Relaxed crystal structures

Hg2AsCl (Pmma), relaxed in r2SCAN+rVV10:
{"group": "Pmma", "cell": {"a": 7.08, "b": 4.727, "c": 6.628}, "sites": [["Hg", "2a", 0, 0, 0], ["Hg", "2f", 0.25, 0.5, 0.4056], ["As", "2e", 0.25, 0, 0.268], ["Cl", "2f", 0.25, 0.5, 0.8026]]}

Hg3AsSCl (P3m1), relaxed in r2SCAN+rVV10:
{"group": "P3m1", "cell": {"a": 6.741, "c": 4.423}, "sites": [["Hg", "3d", 0.5004, 0.4996, 0.5], ["As", "1b", "1/3", "2/3", 0.846], ["S", "1c", "2/3", "1/3", 0.1697], ["Cl", "1a", 0, 0, 0.4394]]}

Hg3(BF4)AsS (P3m1), relaxed in r2SCAN+rVV10:
{"group": "P3m1", "cell": {"a": 7.077, "c": 4.355}, "sites": [["Hg", "3d", 0.5003, 0.4997, 0], ["B", "1a", 0, 0, 0.2807], ["As", "1b", "1/3", "2/3", 0.3203], ["S", "1c", "2/3", "1/3", 0.7024], ["F", "1a", 0, 0, 0.9607], ["F", "3d", 0.8914, 0.1086, 0.3856]]}

Hg3(BF4)AsTe (P3m1), relaxed in r2SCAN+rVV10:
{"group": "P3m1", "cell": {"a": 7.264, "c": 4.581}, "sites": [["Hg", "3d", 0.4934, 0.5066, 0], ["B", "1a", 0, 0, 0.2051], ["As", "1b", "1/3", "2/3", 0.3231], ["Te", "1c", "2/3", "1/3", 0.6554], ["F", "1a", 0, 0, 0.9015], ["F", "3d", 0.8944, 0.1056, 0.3074]]}

Hg6SiAs2S2F6 (P3m1), relaxed in r2SCAN+rVV10:
{"group": "P3m1", "cell": {"a": 7.241, "c": 8.384}, "sites": [["Hg", "3d", 0.4984, 0.5016, 0], ["Hg", "3d", 0.5003, 0.4997, 0.4898], ["Si", "1a", 0, 0, 0.2506], ["As", "1b", "1/3", "2/3", 0.3317], ["As", "1b", "1/3", "2/3", 0.8328], ["S", "1c", "2/3", "1/3", 0.1441], ["S", "1c", "2/3", "1/3", 0.6426], ["F", "3d", 0.1105, 0.8895, 0.1333], ["F", "3d", 0.8895, 0.1105, 0.3675]]}

Hg6SiAs2Te2F6 (P3m1), relaxed in r2SCAN+rVV10:
{"group": "P3m1", "cell": {"a": 7.364, "c": 8.888}, "sites": [["Hg", "3d", 0.4904, 0.5096, 0], ["Hg", "3d", 0.4941, 0.5059, 0.4818], ["Si", "1a", 0, 0, 0.2512], ["As", "1b", "1/3", "2/3", 0.3223], ["As", "1b", "1/3", "2/3", 0.8293], ["Te", "1c", "2/3", "1/3", 0.1655], ["Te", "1c", "2/3", "1/3", 0.6614], ["F", "3d", 0.109, 0.891, 0.1408], ["F", "3d", 0.8911, 0.1089, 0.362]]}

Hg3AlAsSF4 (P3m1), relaxed in r2SCAN+rVV10:
{"group": "P3m1", "cell": {"a": 7.546, "c": 3.801}, "sites": [["Hg", "3d", 0.5008, 0.4992, 0], ["Al", "1a", 0, 0, 0.3745], ["As", "1b", "1/3", "2/3", 0.3179], ["S", "1c", "2/3", "1/3", 0.7161], ["F", "1a", 0, 0, 0.87], ["F", "3d", 0.8701, 0.1299, 0.369]]}

Hg3GaAsTeF4 (P3m1), relaxed in r2SCAN+rVV10:
{"group": "P3m1", "cell": {"a": 7.758, "c": 4.047}, "sites": [["Hg", "3d", 0.4924, 0.5076, 0], ["Ga", "1a", 0, 0, 0.3448], ["As", "1b", "1/3", "2/3", 0.3279], ["Te", "1c", "2/3", "1/3", 0.6684], ["F", "1a", 0, 0, 0.8224], ["F", "3d", 0.8677, 0.1323, 0.3176]]}

Hg6Al(BF4)As2Te2F4 (P3m1), relaxed in r2SCAN+rVV10:
{"group": "P3m1", "cell": {"a": 7.395, "c": 9.087}, "sites": [["Hg", "3d", 0.4934, 0.5066, 0], ["Hg", "3d", 0.4929, 0.5071, 0.5044], ["Al", "1a", 0, 0, 0.1173], ["B", "1a", 0, 0, 0.5855], ["As", "1b", "1/3", "2/3", 0.1587], ["As", "1b", "1/3", "2/3", 0.6631], ["Te", "1c", "2/3", "1/3", 0.831], ["Te", "1c", "2/3", "1/3", 0.3385], ["F", "1a", 0, 0, 0.9331], ["F", "1a", 0, 0, 0.4313], ["F", "3d", 0.8735, 0.1265, 0.1684], ["F", "3d", 0.8962, 0.1038, 0.6361]]}

Hg3InAsSF4 (P3m1), relaxed in r2SCAN:
{"group": "P3m1", "cell": {"a": 7.648, "c": 4.262}, "sites": [["Hg", "3d", 0.5013, 0.4987, 0], ["In", "1a", 0, 0, 0.3538], ["As", "1b", "1/3", "2/3", 0.2725], ["S", "1c", "2/3", "1/3", 0.7521], ["F", "1a", 0, 0, 0.8511], ["F", "3d", 0.85, 0.15, 0.3439]]}

Hg6SnAs2S2F6 (P3m1), relaxed in r2SCAN:
{"group": "P3m1", "cell": {"a": 7.396, "c": 9.08}, "sites": [["Hg", "3d", 0.4981, 0.5019, 0], ["Hg", "3d", 0.4996, 0.5004, 0.5095], ["Sn", "1a", 0, 0, 0.2594], ["As", "1b", "1/3", "2/3", 0.3672], ["As", "1b", "1/3", "2/3", 0.8513], ["S", "1c", "2/3", "1/3", 0.1255], ["S", "1c", "2/3", "1/3", 0.6425], ["F", "3d", 0.1257, 0.8743, 0.133], ["F", "3d", 0.8741, 0.1259, 0.3851]]}

PbHg6As2S2F6 (P3m1), relaxed in r2SCAN:
{"group": "P3m1", "cell": {"a": 7.397, "c": 9.305}, "sites": [["Hg", "3d", 0.4982, 0.5018, 0], ["Hg", "3d", 0.4995, 0.5005, 0.5208], ["Pb", "1a", 0, 0, 0.2641], ["As", "1b", "1/3", "2/3", 0.3816], ["As", "1b", "1/3", "2/3", 0.8549], ["S", "1c", "2/3", "1/3", 0.1222], ["S", "1c", "2/3", "1/3", 0.6508], ["F", "3d", 0.1322, 0.8678, 0.1335], ["F", "3d", 0.8676, 0.1324, 0.3938]]}

Hg6SiAs2S2F6 (R3m), relaxed in r2SCAN+rVV10:
{"group": "R3m", "cell": {"a": 7.198, "c": 22.333}, "sites": [["Hg", "9b", 0.4975, 0.5025, 0], ["Hg", "9b", 0.5014, 0.4986, 0.1907], ["Si", "3a", 0, 0, 0.095], ["As", "3a", 0, 0, 0.4652], ["As", "3a", 0, 0, 0.2686], ["S", "3a", 0, 0, 0.7212], ["S", "3a", 0, 0, 0.9154], ["F", "9b", 0.1115, 0.8885, 0.0514], ["F", "9b", 0.8884, 0.1116, 0.1387]]}
